Relaxed point defects in ScTiCu4 (P4/mmm)

Each is one defect in a periodic cell, named by the atoms that it adds and removes. Nearby atoms may have rearranged, and its site needn't be the most stable one. Unless it was free, the lattice is the bulk crystal's, which may come from another functional.

One interstitial H atom (Cu32HSc8Ti8), relaxed in r2SCAN with the lattice free:
49
Lattice="-6.4383 0 0 6.4383 6.3505 0 -16.0957 -15.8762 -16.4086" pbc="T T T"
Sc -16.008 -12.737 -16.405
Sc -12.962 -12.737 -16.405
H -17.704 -11.182 -16.405
Sc -12.811 -9.539 -16.405
Sc -9.72 -9.539 -16.405
Cu -17.704 -14.155 -14.893
Cu -14.485 -10.984 -14.892
Cu -14.485 -8.118 -14.89
Cu -17.704 -11.324 -14.723
Cu -12.698 -9.539 -13.65
Cu -9.834 -9.539 -13.65
Cu -15.899 -12.735 -13.649
Cu -13.071 -12.735 -13.649
Ti -14.485 -11.01 -12.294
Ti -14.485 -8.09 -12.291
Ti -11.266 -7.824 -12.296
Ti -17.704 -11.257 -12.249
Cu -12.697 -9.534 -10.937
Cu -9.835 -9.534 -10.937
Cu -9.468 -6.374 -10.937
Cu -6.626 -6.374 -10.937
Cu -14.485 -8.112 -9.705
Cu -11.266 -7.795 -9.712
Cu -11.266 -4.933 -9.694
Cu -8.047 -4.621 -9.713
Sc -9.576 -6.366 -8.2
Sc -6.517 -6.366 -8.2
Sc -6.357 -3.191 -8.201
Sc -3.298 -3.191 -8.201
Cu -11.266 -4.937 -6.697
Cu -8.047 -4.619 -6.689
Cu -8.047 -1.758 -6.707
Cu -4.828 -1.446 -6.688
Cu -6.249 -3.199 -5.465
Cu -3.406 -3.199 -5.465
Cu -3.039 -0.008 -5.464
Cu -0.177 -0.008 -5.464
Ti -8.047 -1.732 -4.152
Ti -4.828 -1.485 -4.107
Ti -4.828 1.436 -4.11
Ti -1.608 1.701 -4.106
Cu -3.041 -0.014 -2.751
Cu -0.176 -0.014 -2.751
Cu 0.197 3.141 -2.752
Cu 3.024 3.141 -2.752
Cu -1.608 4.552 -1.679
Cu -4.828 -1.458 -1.51
Cu -4.828 1.408 -1.511
Cu -1.608 1.721 -1.509
